Relaxed structures from a DFT study of these cases:
- 2,2,6,6-tetramethyl-3,5-heptanedione (enol) adsorbed on amorphous Si3N4 with 4.3 NH2 and 4.3 NH per nm²
- the reaction Hthd → thd* + H* (by O-H scission, opening one of the surface's Si-N bonds; Hthd = 2,2,6,6-tetramethyl-3,5-heptanedione (enol)) on amorphous Si3N4 with 4.3 NH2 and 4.3 NH per nm²
- the reaction NH2* + Hthd → thd* + NH3 (Hthd = 2,2,6,6-tetramethyl-3,5-heptanedione (enol)) on amorphous Si3N4 with 4.3 NH2 and 4.3 NH per nm²

They can include metastable forms and reference structures, such as a clean host or a free molecule. Learned potentials proposed many of the starting structures, and made any amorphous part.

A slab (C11H73N91O2Si62), relaxed in r2SCAN+rVV10 with the first 78 atoms held:
239
Lattice="14.8504 0 0 -0.2059 15.6823 0 0 0 32.5" pbc="T T F"
H 13.02 4.703 6
H 5.492 12.544 6
H 11.577 2.737 6.169
H 2.224 5.796 6.18
H 4.048 10.578 6.169
H 9.546 13.637 6.18
H 4.895 0.087 6.398
H 6.408 2.757 6.418
H 12.217 7.928 6.398
H 13.73 10.598 6.418
H 0.223 4.558 6.589
H 7.545 12.399 6.589
H 4.157 3.87 6.727
H 11.479 11.711 6.727
H 0.017 7.137 6.786
H 7.34 14.978 6.786
Si 12.192 3.86 6.898
Si 4.664 11.701 6.898
H 9.923 7.277 7.009
H 2.395 15.118 7.009
H 13.265 0.943 7.178
H 5.736 8.784 7.178
N 12.342 7.451 7.282
N 4.814 15.292 7.282
H 1.965 1.413 7.474
N 8.97 2.868 7.483
N 0.587 4.529 7.536
Si 2.178 5.07 7.478
H 9.287 9.254 7.474
N 1.441 10.709 7.483
N 7.909 12.37 7.536
Si 9.501 12.911 7.478
N 3.631 4.099 7.553
H 8.647 6.42 7.608
H 5.314 6.986 7.606
N 10.953 11.94 7.553
H 1.118 14.262 7.608
H 12.636 14.827 7.606
Si 7.124 2.7 7.714
N 10.98 4.927 7.706
Si 14.446 10.541 7.714
N 3.452 12.768 7.706
N 5.484 6.014 7.828
N 12.807 13.855 7.828
Si 10.975 6.671 7.867
Si 13.918 7.426 7.882
Si 3.447 14.512 7.867
Si 6.389 15.267 7.882
N 8.33 5.551 8.019
N 0.802 13.392 8.019
N 13.073 3.293 8.275
N 5.545 11.134 8.275
N 2.119 1.667 8.433
Si 9.514 4.366 8.401
N 9.441 9.508 8.433
Si 1.986 12.207 8.401
N 6.909 1.189 8.522
Si 13.011 1.568 8.501
N 14.232 9.03 8.522
Si 5.483 9.41 8.501
Si 4.238 5.205 8.708
Si 11.56 13.046 8.708
Si 14.318 4.451 8.774
Si 6.811 5.541 8.783
N 2.79 6.118 8.839
Si 6.79 12.292 8.774
Si 14.133 13.382 8.783
N 10.112 13.959 8.839
Si 9.845 1.893 8.914
N 6.641 3.792 8.904
Si 2.317 9.734 8.914
N 13.964 11.633 8.904
N 11.346 1.037 8.985
N 3.818 8.878 8.985
N 14.023 6.166 9.137
N 6.495 14.007 9.137
N 10.729 7.092 9.543
N 3.201 14.934 9.543
Si 3.138 1.024 9.629
N 14.388 1.165 9.559
Si 0.96 2.19 9.616
Si 10.452 8.862 9.638
N 6.856 9.006 9.56
Si 8.28 10.033 9.613
N 9.844 3.394 9.785
Si 2.899 7.546 9.838
N 2.325 11.231 9.788
Si 10.228 15.388 9.847
N 9.029 0.711 9.893
N 1.495 8.557 9.899
N 4.621 1.686 9.999
Si 5.54 3.097 10.037
N 0.44 3.786 10.005
N 11.932 9.53 9.99
Si 12.845 10.934 10.007
N 7.768 11.631 9.995
Si 7.383 1.084 10.216
Si 14.689 8.914 10.218
N 4.676 4.535 10.344
N 6.425 6.384 10.316
N 11.997 12.373 10.339
N 13.743 14.224 10.308
N 2.145 1.862 10.811
Si 13.8 6.334 10.821
N 9.449 9.693 10.812
Si 6.288 14.183 10.828
Si 14.513 0.025 10.894
Si 6.991 7.871 10.898
N 6.778 2.48 11.101
Si 11.034 6.289 11.114
N 14.014 10.289 11.137
Si 3.515 14.098 11.096
N 13.671 7.936 11.23
N 6.362 0.11 11.252
N 12.512 5.328 11.284
N 4.997 13.163 11.267
Si 10.175 3.429 11.439
Si 2.662 11.258 11.449
Si 5.724 5.369 11.51
N 3.516 7.363 11.455
Si 13.076 13.178 11.497
N 10.842 15.224 11.47
Si 4.935 1.016 11.614
Si 0.697 4.332 11.63
N 0.388 5.965 11.603
N 8.429 7.305 11.626
Si 12.3 8.918 11.632
Si 8.031 12.178 11.618
N 7.731 13.815 11.601
N 0.896 15.141 11.615
N 11.697 2.662 11.787
N 9.966 5.107 11.762
N 4.187 10.496 11.814
N 2.451 12.934 11.752
N 11.088 7.72 12.144
N 3.554 15.514 12.132
N 9.636 12.153 12.226
N 13.688 0.75 12.262
Si 11.933 0.961 12.28
Si 2.688 2.655 12.265
N 2.299 4.319 12.255
N 6.159 8.578 12.265
Si 4.412 8.785 12.266
Si 9.987 10.477 12.276
N 14.53 12.565 12.32
Si 12.715 3.95 12.378
N 7.167 4.754 12.375
Si 8.524 5.782 12.429
Si 5.213 11.816 12.393
Si 1.013 13.609 12.413
N 9.086 2.673 12.522
Si 7.443 3.071 12.543
Si 3.103 5.919 12.541
H 0.537 6.472 12.469
N 1.567 10.512 12.529
Si 10.452 13.736 12.529
H 7.881 14.292 12.488
N 4.332 2.327 12.595
N 14.382 3.454 12.599
Si -0.081 10.874 12.559
N 6.874 11.298 12.577
N 11.632 10.159 12.691
Si 2.151 0.1 12.831
N 4.753 5.652 12.896
Si 9.471 7.953 12.851
H 12.075 11.061 12.852
N 12.079 13.309 12.865
H 1.94 9.775 13.117
Si 14.705 1.859 13.217
H 9.478 2.037 13.206
Si 7.157 9.716 13.227
N 1.61 1.68 13.319
N 8.924 9.528 13.327
H 4.805 2.615 13.444
H 5.089 5.183 13.725
H 12.503 13.614 13.741
N 2.143 6.48 13.835
N 9.523 14.352 13.824
N 11.396 1.006 13.93
N 9.009 6.63 13.886
N 3.789 8.771 13.891
N 1.501 14.461 13.866
N 6.743 2.497 14.029
N 12.183 4.325 13.989
H 11.276 4.776 14.02
N 14.204 10.109 13.981
N 4.774 12.387 13.956
H 3.837 12.743 14.079
H 6.827 1.503 14.212
H 2.153 7.434 14.158
H 13.229 10.038 14.229
H 9.766 15.271 14.179
H 11.569 1.937 14.307
H 1.636 5.835 14.416
H 4.038 7.941 14.418
H 4.163 9.566 14.399
H 11.919 0.357 14.517
H 12.836 4.892 14.517
H 9.218 13.708 14.538
H 9.578 6.25 14.628
H 2.092 14.09 14.594
H 5.058 11.816 14.74
O 14.162 1.774 14.789
H 7.076 2.994 14.846
N 6.506 9.655 14.832
H -0.06 10.171 14.799
H 0.451 4.046 14.947
O 13.134 14.781 15.11
H 6.357 8.71 15.164
H 13.297 12.212 15.392
H 1.998 3.365 15.455
H 7.11 10.12 15.5
C 1.056 3.781 15.816
H 0.853 12.679 15.854
C 14.748 1.54 15.966
C 13.885 14.798 16.081
H 13.182 3.619 16.364
H 1.27 4.689 16.386
C 13.083 12.457 16.432
C 14.79 0.306 16.53
H 12.044 12.785 16.492
C 0.32 2.792 16.724
C 0.628 13.02 16.866
C 14.034 13.532 16.949
H 13.194 11.548 17.031
H 1.35 13.794 17.137
C 13.855 3.44 17.204
H 0.458 0.23 17.471
H 2.107 1.952 17.642
H 0.759 12.179 17.552
H 14.072 4.393 17.693
C 1.201 2.487 17.934
H 13.346 2.792 17.92
H 1.5 3.426 18.404
C 13.682 13.856 18.409
H 12.696 14.32 18.483
H 0.675 1.899 18.688
H 14.408 14.522 18.877
H 13.663 12.929 18.988

A slab (C11H76N92O2Si62), relaxed in r2SCAN+rVV10 with the first 78 atoms held:
243
Lattice="14.8504 0 0 -0.2059 15.6823 0 0 0 32.5" pbc="T T F"
H 13.02 4.703 6
H 5.492 12.544 6
H 11.577 2.737 6.169
H 2.224 5.796 6.18
H 4.048 10.578 6.169
H 9.546 13.637 6.18
H 4.895 0.087 6.398
H 6.408 2.757 6.418
H 12.217 7.928 6.398
H 13.73 10.598 6.418
H 0.223 4.558 6.589
H 7.545 12.399 6.589
H 4.157 3.87 6.727
H 11.479 11.711 6.727
H 0.017 7.137 6.786
H 7.34 14.978 6.786
Si 12.192 3.86 6.898
Si 4.664 11.701 6.898
H 9.923 7.277 7.009
H 2.395 15.118 7.009
H 13.265 0.943 7.178
H 5.736 8.784 7.178
N 12.342 7.451 7.282
N 4.814 15.292 7.282
H 1.965 1.413 7.474
N 8.97 2.868 7.483
N 0.587 4.529 7.536
Si 2.178 5.07 7.478
H 9.287 9.254 7.474
N 1.441 10.709 7.483
N 7.909 12.37 7.536
Si 9.501 12.911 7.478
N 3.631 4.099 7.553
H 8.647 6.42 7.608
H 5.314 6.986 7.606
N 10.953 11.94 7.553
H 1.118 14.262 7.608
H 12.636 14.827 7.606
Si 7.124 2.7 7.714
N 10.98 4.927 7.706
Si 14.446 10.541 7.714
N 3.452 12.768 7.706
N 5.484 6.014 7.828
N 12.807 13.855 7.828
Si 10.975 6.671 7.867
Si 13.918 7.426 7.882
Si 3.447 14.512 7.867
Si 6.389 15.267 7.882
N 8.33 5.551 8.019
N 0.802 13.392 8.019
N 13.073 3.293 8.276
N 5.545 11.134 8.276
N 2.119 1.667 8.433
Si 9.514 4.366 8.401
N 9.441 9.508 8.433
Si 1.986 12.207 8.401
N 6.909 1.189 8.522
Si 13.011 1.568 8.501
N 14.232 9.03 8.522
Si 5.483 9.41 8.501
Si 4.238 5.205 8.708
Si 11.56 13.046 8.708
Si 14.318 4.451 8.774
Si 6.811 5.541 8.783
N 2.79 6.118 8.84
Si 6.79 12.292 8.774
Si 14.133 13.382 8.783
N 10.112 13.959 8.84
Si 9.845 1.893 8.914
N 6.641 3.792 8.904
Si 2.317 9.734 8.914
N 13.964 11.633 8.904
N 11.346 1.037 8.985
N 3.818 8.878 8.985
N 14.023 6.166 9.137
N 6.495 14.007 9.137
N 10.729 7.092 9.543
N 3.201 14.934 9.543
Si 3.138 1.027 9.635
N 14.387 1.166 9.558
Si 0.958 2.193 9.61
Si 10.459 8.866 9.628
N 6.856 9.006 9.565
Si 8.282 10.031 9.617
N 9.861 3.391 9.788
Si 2.903 7.547 9.837
N 2.336 11.232 9.788
Si 10.224 15.386 9.838
N 9.029 0.707 9.887
N 1.499 8.55 9.892
N 4.611 1.699 10.036
Si 5.551 3.096 10.038
N 0.445 3.789 9.995
N 11.941 9.525 10.002
Si 12.866 10.935 10.04
N 7.776 11.632 9.992
Si 7.383 1.085 10.215
Si 14.703 8.923 10.217
N 4.676 4.529 10.343
N 6.415 6.38 10.323
N 12.003 12.375 10.344
N 13.746 14.227 10.317
N 2.137 1.863 10.805
Si 13.789 6.342 10.823
N 9.464 9.698 10.811
Si 6.275 14.188 10.82
Si 14.517 0.033 10.897
Si 6.981 7.867 10.904
N 6.801 2.486 11.077
Si 11.008 6.251 11.104
N 14.115 10.325 11.093
Si 3.501 14.108 11.104
N 6.359 0.112 11.242
N 12.498 5.322 11.27
N 13.673 7.953 11.254
N 4.984 13.171 11.27
Si 10.171 3.405 11.454
Si 5.716 5.358 11.517
N 3.521 7.375 11.456
Si 2.661 11.262 11.451
Si 13.048 13.209 11.51
N 10.841 15.208 11.46
Si 4.947 1.022 11.642
Si 0.7 4.343 11.616
N 0.383 5.975 11.59
N 8.415 7.292 11.628
Si 12.238 8.846 11.618
Si 8.033 12.186 11.612
N 7.726 13.823 11.587
N 0.902 15.153 11.618
N 11.705 2.655 11.831
N 9.941 5.084 11.768
N 4.186 10.507 11.838
N 2.43 12.941 11.758
N 11.064 7.663 12.145
Si 2.692 2.669 12.242
N 2.309 4.333 12.222
N 9.633 12.164 12.238
N 3.557 15.518 12.153
N 13.695 0.749 12.267
Si 11.941 0.943 12.275
N 6.162 8.59 12.275
Si 4.41 8.791 12.278
Si 10.008 10.495 12.266
Si 12.731 3.977 12.393
N 7.145 4.723 12.39
Si 8.5 5.762 12.438
Si 5.214 11.832 12.397
N 14.492 12.594 12.376
Si 0.995 13.626 12.426
N 9.079 2.625 12.517
Si 3.104 5.928 12.529
H 0.53 6.46 12.47
N 1.561 10.499 12.519
Si -0.078 10.91 12.538
Si 10.431 13.757 12.542
H 7.837 14.312 12.467
N 4.353 2.358 12.618
Si 7.433 3.027 12.557
N 14.398 3.467 12.581
N 11.657 10.167 12.59
N 6.876 11.313 12.567
Si 2.148 0.12 12.84
Si 9.453 7.945 12.847
N 4.749 5.668 12.907
N 12.082 13.499 12.896
Si 14.704 1.885 13.224
H 9.518 2.048 13.227
Si 7.162 9.737 13.22
H 1.971 9.9 13.226
N 1.636 1.709 13.315
N 8.935 9.534 13.32
H 12.121 10.441 13.449
H 4.525 2.294 13.614
H 5.011 5.069 13.681
H 12.414 13.024 13.723
N 2.114 6.475 13.812
N 11.341 0.919 13.911
N 8.982 6.628 13.891
N 3.806 8.755 13.913
N 9.497 14.291 13.87
N 1.47 14.485 13.88
N 6.83 2.293 13.994
N 12.288 4.557 13.957
N 14.069 10.337 14.025
N 4.79 12.436 13.953
H 3.896 12.897 14.041
H 11.354 4.931 14.051
H 2.189 7.4 14.204
H 14.144 9.342 14.202
H 9.452 15.252 14.167
H 8.863 13.666 14.339
H 11.561 0.067 14.417
H 11.759 1.684 14.431
H 1.645 5.796 14.388
H 4.066 7.906 14.405
H 4.231 9.522 14.428
H 7.516 1.82 14.564
H 6.188 2.795 14.591
H 9.549 6.245 14.633
H 2.035 14.107 14.627
H 12.516 3.95 14.734
H 4.98 11.837 14.744
N 14.089 1.828 14.845
N 6.497 9.75 14.822
H 14.402 10.831 14.844
H 13.942 0.881 15.177
H 6.417 8.832 15.238
H 7.044 4.635 15.341
H 5.866 6.778 15.326
H 7.058 10.319 15.446
H 14.757 2.268 15.471
H 2.892 3.604 15.584
O 4.48 3.905 15.643
H 14.551 4.816 15.59
O 1.96 3.782 15.924
H 0.127 6.499 15.918
C 7.018 4.594 16.429
C 14.649 5.563 16.377
C 5.893 6.81 16.42
C 4.509 4.772 16.551
H 6.981 3.548 16.74
H 6.836 7.276 16.718
C 2.082 4.719 16.848
H 7.949 5.03 16.798
H 13.659 5.733 16.804
H 5.068 7.426 16.784
C 5.84 5.384 16.99
C 3.308 5.234 17.176
H 0.027 3.064 17.5
C 0.77 5.119 17.482
H 3.367 5.999 17.932
H 1.359 7.144 18.026
C 0.2 3.881 18.198
C 5.938 5.427 18.521
C 0.94 6.25 18.493
H 14.097 4.14 18.663
H 6.919 5.815 18.804
H -0.037 6.514 18.901
H 0.881 3.531 18.977
H 5.833 4.428 18.951
H 5.186 6.074 18.972
H 1.581 5.958 19.327

A slab (H56N92Si62), relaxed in r2SCAN+rVV10 with the first 78 atoms held:
210
Lattice="14.8504 0 0 -0.2059 15.6823 0 0 0 32.5" pbc="T T F"
H 13.02 4.703 6
H 5.492 12.544 6
H 11.577 2.737 6.169
H 2.224 5.796 6.18
H 4.048 10.578 6.169
H 9.546 13.637 6.18
H 4.895 0.087 6.398
H 6.408 2.757 6.418
H 12.217 7.928 6.398
H 13.73 10.598 6.418
H 0.223 4.558 6.589
H 7.545 12.399 6.589
H 4.157 3.87 6.727
H 11.479 11.711 6.727
H 0.017 7.137 6.786
H 7.34 14.978 6.786
Si 12.192 3.86 6.898
Si 4.664 11.701 6.898
H 9.923 7.277 7.009
H 2.395 15.118 7.009
H 13.265 0.943 7.178
H 5.736 8.784 7.178
N 12.342 7.451 7.282
N 4.814 15.292 7.282
H 1.965 1.413 7.474
N 8.97 2.868 7.483
N 0.587 4.529 7.536
Si 2.178 5.07 7.478
H 9.287 9.254 7.474
N 1.441 10.709 7.483
N 7.909 12.37 7.536
Si 9.501 12.911 7.478
N 3.631 4.099 7.553
H 8.647 6.42 7.608
H 5.314 6.986 7.606
N 10.953 11.94 7.553
H 1.118 14.262 7.608
H 12.636 14.827 7.606
Si 7.124 2.7 7.714
N 10.98 4.927 7.706
Si 14.446 10.541 7.714
N 3.452 12.768 7.706
N 5.484 6.014 7.828
N 12.807 13.855 7.828
Si 10.975 6.671 7.867
Si 13.918 7.426 7.882
Si 3.447 14.512 7.867
Si 6.389 15.267 7.882
N 8.33 5.551 8.019
N 0.802 13.392 8.019
N 13.073 3.293 8.276
N 5.545 11.134 8.276
N 2.119 1.667 8.433
Si 9.514 4.366 8.401
N 9.441 9.508 8.433
Si 1.986 12.207 8.401
N 6.909 1.189 8.522
Si 13.011 1.568 8.501
N 14.232 9.03 8.522
Si 5.483 9.41 8.501
Si 4.238 5.205 8.708
Si 11.56 13.046 8.708
Si 14.318 4.451 8.774
Si 6.811 5.541 8.783
N 2.79 6.118 8.84
Si 6.79 12.292 8.774
Si 14.133 13.382 8.783
N 10.112 13.959 8.84
Si 9.845 1.893 8.914
N 6.641 3.792 8.904
Si 2.317 9.734 8.914
N 13.964 11.633 8.904
N 11.346 1.037 8.985
N 3.818 8.878 8.985
N 14.023 6.166 9.137
N 6.495 14.007 9.137
N 10.729 7.092 9.543
N 3.201 14.934 9.543
Si 3.138 1.026 9.628
N 14.388 1.167 9.559
Si 0.962 2.193 9.615
Si 10.461 8.867 9.628
N 6.86 9.009 9.56
Si 8.284 10.035 9.616
N 9.861 3.391 9.788
Si 2.902 7.545 9.838
N 2.334 11.232 9.788
Si 10.224 15.386 9.838
N 9.028 0.709 9.891
N 1.5 8.55 9.891
N 4.623 1.684 9.998
Si 5.543 3.095 10.039
N 0.449 3.791 9.996
N 11.945 9.525 9.998
Si 12.865 10.937 10.039
N 7.771 11.632 9.996
Si 7.382 1.085 10.216
Si 14.704 8.926 10.216
N 4.678 4.534 10.344
N 6.42 6.385 10.316
N 12 12.375 10.343
N 13.743 14.226 10.316
N 2.148 1.866 10.807
Si 13.797 6.344 10.823
N 9.471 9.708 10.807
Si 6.269 14.185 10.823
Si 14.514 0.032 10.896
Si 6.985 7.873 10.897
N 6.79 2.483 11.094
Si 11.022 6.259 11.101
N 14.113 10.325 11.094
Si 3.493 14.1 11.101
N 6.357 0.112 11.254
N 12.507 5.325 11.269
N 13.68 7.953 11.254
N 4.979 13.166 11.269
Si 10.184 3.417 11.451
Si 5.721 5.369 11.511
N 3.517 7.37 11.458
Si 2.657 11.258 11.45
Si 13.043 13.21 11.511
N 10.84 15.211 11.458
Si 4.926 1.013 11.614
Si 0.705 4.341 11.619
N 0.393 5.976 11.591
N 8.426 7.31 11.617
Si 12.248 8.854 11.615
Si 8.027 12.183 11.619
N 7.715 13.817 11.591
N 0.898 15.15 11.617
N 11.71 2.663 11.835
N 9.953 5.095 11.76
N 4.183 10.504 11.833
N 2.425 12.936 11.76
N 11.075 7.672 12.142
N 3.546 15.513 12.141
N 2.309 4.33 12.238
N 9.631 12.172 12.238
N 13.691 0.747 12.264
Si 11.94 0.947 12.274
Si 2.691 2.664 12.26
N 6.161 8.588 12.265
Si 4.41 8.789 12.274
Si 10.014 10.506 12.261
Si 12.739 3.984 12.398
N 7.164 4.753 12.377
Si 8.518 5.784 12.427
Si 5.21 11.825 12.398
N 14.486 12.594 12.378
Si 0.99 13.624 12.426
N 9.084 2.653 12.518
Si 7.446 3.068 12.541
Si 3.104 5.923 12.541
H 0.528 6.463 12.47
N 1.557 10.493 12.516
Si -0.081 10.909 12.541
Si 10.425 13.765 12.54
H 7.852 14.304 12.47
N 4.339 2.336 12.583
N 14.401 3.465 12.579
N 11.663 10.178 12.583
N 6.873 11.306 12.579
Si 2.143 0.118 12.84
Si 9.465 7.96 12.84
N 4.755 5.662 12.899
N 12.076 13.504 12.899
Si 14.695 1.882 13.222
H 9.496 2.06 13.23
Si 7.167 9.724 13.223
H 1.97 9.902 13.229
N 1.621 1.703 13.316
N 8.943 9.545 13.316
H 4.799 2.606 13.446
H 12.12 10.436 13.451
H 5.085 5.177 13.72
H 12.406 13.017 13.72
N 2.14 6.472 13.842
N 9.46 14.317 13.839
N 11.34 0.917 13.908
N 8.996 6.642 13.88
N 3.803 8.763 13.907
N 1.468 14.482 13.88
N 6.74 2.501 14.027
N 12.317 4.579 13.958
N 14.071 10.339 14.029
N 4.787 12.419 13.957
H 11.401 4.988 14.071
H 3.872 12.83 14.07
H 6.8 1.506 14.213
H 2.169 7.416 14.19
H 14.169 9.35 14.226
H 9.498 15.26 14.19
H 11.592 0.073 14.411
H 11.749 1.691 14.423
H 1.603 5.823 14.392
H 4.054 7.921 14.415
H 4.209 9.54 14.42
H 8.93 13.668 14.396
H 9.561 6.266 14.627
H 2.031 14.106 14.628
H 12.563 3.998 14.748
H 5.035 11.842 14.749
N 14.05 1.817 14.83
H 7.061 2.999 14.848
N 6.521 9.658 14.831
H 14.375 10.857 14.844
H 13.919 0.869 15.165
H 6.387 8.711 15.164
H 14.647 2.293 15.497
H 7.119 10.132 15.498
